Relaxed surfaces of TlBH4 (F-43m)

Miller indices refer to the conventional cell with roughly a = 6.8 Å. A slab's termination, or an adsorbate's site, needn't be the most stable one. Unless it was free, the lattice is the bulk crystal's, which may come from another functional.

A (100) slab (5 B, 20 H and 5 Tl atoms), relaxed in r2SCAN+rVV10:
30
Lattice="4.7416 0 0 0 4.7416 0 0 0 29.2306" pbc="T T F"
H 0 0.996 7.267
H 0 3.745 7.267
B 0 0 7.979
Tl 2.371 2.371 7.968
H 1.003 0 8.697
H 3.738 0 8.697
H 2.371 1.365 10.514
H 2.371 3.376 10.514
Tl 0 0 11.249
B 2.371 2.371 11.222
H 1.367 2.371 11.93
H 3.374 2.371 11.93
H 0 1.003 13.905
H 0 3.738 13.905
B 0 0 14.615
Tl 2.371 2.371 14.615
H 1.003 0 15.325
H 3.738 0 15.325
H 2.371 1.367 17.301
H 2.371 3.374 17.301
Tl 0 0 17.982
B 2.371 2.371 18.009
H 1.365 2.371 18.717
H 3.376 2.371 18.717
H 0 1.003 20.533
H 0 3.738 20.533
B 0 0 21.252
Tl 2.371 2.371 21.262
H 0.996 0 21.963
H 3.745 0 21.963

A (210) slab (7 B, 28 H and 7 Tl atoms), relaxed in r2SCAN+rVV10:
42
Lattice="6.7057 0 0 -3.3528 7.4972 0 0 0 25.3008" pbc="T T F"
H 3.871 5.389 7.711
Tl -0.12 4.588 8.331
H 3.875 3.48 8.361
H -0.718 7.195 8.604
B 3.676 4.647 8.663
H 2.527 4.788 9.078
H 4.028 0.835 9.451
H 4.436 4.965 9.599
B -0.093 7.401 9.637
Tl 3.295 7.39 9.727
H 0.56 6.405 9.968
H -0.78 2.668 10.136
H 2.482 0.168 10.555
H 0.616 3.969 10.785
Tl 3.283 2.913 11.096
B -0.103 3.018 11.098
H 0.605 2.084 11.458
H 2.507 5.67 11.702
H -0.842 3.358 12.018
H -2.78 6.953 12.344
Tl -0.151 5.998 12.65
B 3.213 5.998 12.65
H 3.926 5.042 12.957
H 2.511 1.14 13.283
H 2.507 6.326 13.599
H 3.958 2.415 13.843
B 3.25 1.48 14.203
Tl -0.07 1.586 14.205
H 3.968 0.53 14.516
H -0.871 4.33 14.746
H 2.573 1.831 15.164
H 0.56 5.59 15.333
Tl 3.295 4.606 15.574
B -0.093 4.594 15.664
H -2.27 7.03 15.702
H 0.675 3.663 15.85
H 2.527 7.208 16.223
B -3.029 7.348 16.638
H -0.718 4.801 16.697
H 0.522 1.018 16.94
Tl -0.12 7.408 16.97
H -2.834 6.607 17.59

A (111) slab (8 B, 32 H and 8 Tl atoms), relaxed in r2SCAN+rVV10 with the first 22 atoms held:
48
Lattice="4.7416 0 0 0 8.2127 0 0 0 29.8861" pbc="T T F"
H 0 0 11.778
H 2.371 4.106 11.778
B 0 0 13.007
B 2.371 4.106 13.007
H 0 1.159 13.417
H 1.367 3.527 13.417
H 3.374 3.527 13.417
H 2.371 5.265 13.417
H 1.004 7.633 13.417
H 3.738 7.633 13.417
Tl 2.371 1.369 14.943
Tl 0 5.475 14.943
H 0 2.738 15.65
H 2.371 6.844 15.65
B 0 2.738 16.879
B 2.371 6.844 16.879
H 1.004 2.158 17.289
H 3.738 2.158 17.289
H 0 3.896 17.289
H 1.367 6.265 17.289
H 3.374 6.265 17.289
H 2.371 8.003 17.289
Tl 0 8.05 7.574
H 2.371 1.24 7.806
H 0 5.476 7.967
B 2.371 1.279 9.031
B 0 5.528 9.188
H 2.371 2.446 9.384
H 1.38 0.698 9.488
H 3.362 0.698 9.488
H 1.017 4.988 9.603
H 3.724 4.988 9.603
H 0 6.702 9.599
Tl 0 2.822 10.97
Tl 2.371 6.799 11.15
Tl 0 0.027 18.714
Tl 2.371 4.023 18.935
H 2.371 1.328 19.472
H 0 5.541 19.602
B 2.371 1.257 20.701
B 0 5.607 20.826
H 1.351 0.658 21.05
H 3.39 0.658 21.05
H 0 6.799 21.149
H 2.371 2.351 21.233
H 0.988 5.045 21.289
H 3.754 5.045 21.289
Tl 2.371 7.021 22.38

A (110) slab (5 B, 20 H and 5 Tl atoms), relaxed in r2SCAN+rVV10:
30
Lattice="4.7416 0 0 0 6.7057 0 0 0 25.8904" pbc="T T F"
H 0 3.984 7.262
B 0 3.35 8.304
Tl 0 6.65 8.315
H 1.006 2.645 8.351
H 3.735 2.645 8.351
H 0 4.117 9.279
H 2.371 0.752 9.501
B 2.371 0.031 10.495
Tl 2.371 3.36 10.514
H 1.372 6.018 10.491
H 3.37 6.018 10.491
H 2.371 0.724 11.506
H 0 4.035 11.941
Tl 0 0.006 12.945
H 1.007 2.621 12.945
H 3.734 2.621 12.945
B 0 3.326 12.945
H 0 4.035 13.949
H 2.371 0.724 14.385
B 2.371 0.031 15.395
Tl 2.371 3.36 15.376
H 1.372 6.018 15.399
H 3.37 6.018 15.399
H 2.371 0.752 16.389
H 0 4.117 16.611
H 1.006 2.645 17.54
H 3.735 2.645 17.54
B 0 3.35 17.587
Tl 0 6.65 17.575
H 0 3.984 18.628

A (210) slab (11 B, 44 H and 11 Tl atoms), relaxed in r2SCAN+rVV10 with the first 26 atoms held:
66
Lattice="6.7057 0 0 -3.3528 7.4972 0 0 0 31.2985" pbc="T T F"
Tl 0 5.998 12.65
B 3.353 5.998 12.65
H 4.062 5.046 12.968
H 2.643 1.182 13.198
H 2.643 6.315 13.602
H 4.062 2.452 13.832
Tl 0 1.499 14.15
B 3.353 1.499 14.15
H 4.062 0.547 14.467
H -0.71 4.181 14.697
H 2.643 1.817 15.102
H 0.71 5.45 15.332
B 0 4.498 15.649
Tl 3.353 4.498 15.649
H 0.71 3.546 15.967
H 2.643 7.18 16.197
H -0.71 4.816 16.601
H 0.71 0.952 16.831
B 0 0 17.149
Tl 3.353 0 17.149
H -2.643 6.545 17.466
H 2.643 2.682 17.696
H 5.996 0.317 18.101
H 4.062 3.951 18.331
Tl 0 2.999 18.648
B 3.353 2.999 18.648
H 4.055 5.386 7.697
Tl 0.032 4.571 8.344
H 4.031 3.48 8.356
B 3.839 4.65 8.649
H -0.54 7.186 8.608
H 2.685 4.804 9.048
H 4.19 0.823 9.488
H -2.117 4.965 9.594
Tl -3.252 7.392 9.709
B 0.067 7.387 9.653
H 0.715 6.388 9.988
H -0.66 2.657 10.169
H 2.626 0.149 10.559
H 0.737 3.954 10.82
Tl 3.412 2.937 11.106
B 0.024 2.998 11.129
H 0.739 2.062 11.47
H 2.644 5.677 11.699
H -0.708 3.328 12.059
H -2.642 6.953 12.336
H 4.064 2.043 18.963
H -0.708 5.669 19.239
H 2.644 3.32 19.6
H 0.739 6.935 19.828
B 0.024 5.998 20.17
Tl 3.412 6.06 20.193
H 0.737 5.043 20.479
H 5.979 1.35 20.74
H -0.66 6.34 21.129
H 0.715 2.608 21.31
B 0.067 1.61 21.645
Tl 3.454 1.604 21.59
H 4.589 4.031 21.704
H 0.837 0.676 21.81
H 2.685 4.193 22.251
B 3.839 4.347 22.649
H -0.54 1.811 22.69
H 4.031 5.517 22.942
Tl 0.032 4.425 22.954
H 4.055 3.61 23.601
